Relaxed structures: Cs2Ag2HfSe4

In Cs2Ag2HfSe4, every Ag atom was replaced by Na or Cu. Each began in the structure of Cs2Ag2HfSe4, and the atoms and the lattice relaxed within its symmetry.

Cs2Na2HfSe4 (C222), unstable to distortion according to a learned potential, relaxed in PBEsol (VASP):
{"group": "C222", "cell": {"a": 6.822, "b": 14.155, "c": 6.758}, "sites": [["Cs", "4k", 0.25, 0.25, 0.2569], ["Hf", "2b", 0, 0.5, 0], ["Na", "2a", 0, 0, 0], ["Na", "2c", 0, 0.5, 0.5], ["Se", "8l", 0.2091, 0.3941, 0.7905]]}

Cs2Cu2HfSe4 (C222), relaxed in PBEsol (VASP):
{"group": "C222", "cell": {"a": 5.872, "b": 14.305, "c": 5.874}, "sites": [["Cs", "4k", 0.25, 0.25, 0.2569], ["Cu", "2a", 0, 0, 0], ["Cu", "2c", 0, 0.5, 0.5], ["Hf", "2b", 0, 0.5, 0], ["Se", "8l", 0.2475, 0.0954, 0.7482]]}

Cs2Na2HfSe4 (C222), held on the lattice of Cs2Ag2HfSe4, relaxed in r2SCAN (VASP):
{"group": "C222", "cell": {"a": 6.335, "b": 14.498, "c": 6.315}, "sites": [["Cs", "4k", 0.25, 0.25, 0.2729], ["Hf", "2b", 0, 0.5, 0], ["Na", "2a", 0, 0, 0], ["Na", "2c", 0, 0.5, 0.5], ["Se", "8l", 0.2205, 0.3927, 0.7815]]}

Cs2Na2HfSe4 (C222), held on the lattice of Cs2Ag2HfSe4, relaxed in PBEsol (VASP):
{"group": "C222", "cell": {"a": 6.215, "b": 14.219, "c": 6.201}, "sites": [["Cs", "4k", 0.25, 0.25, 0.2737], ["Hf", "2b", 0, 0.5, 0], ["Na", "2a", 0, 0, 0], ["Na", "2c", 0, 0.5, 0.5], ["Se", "8l", 0.222, 0.3888, 0.7806]]}
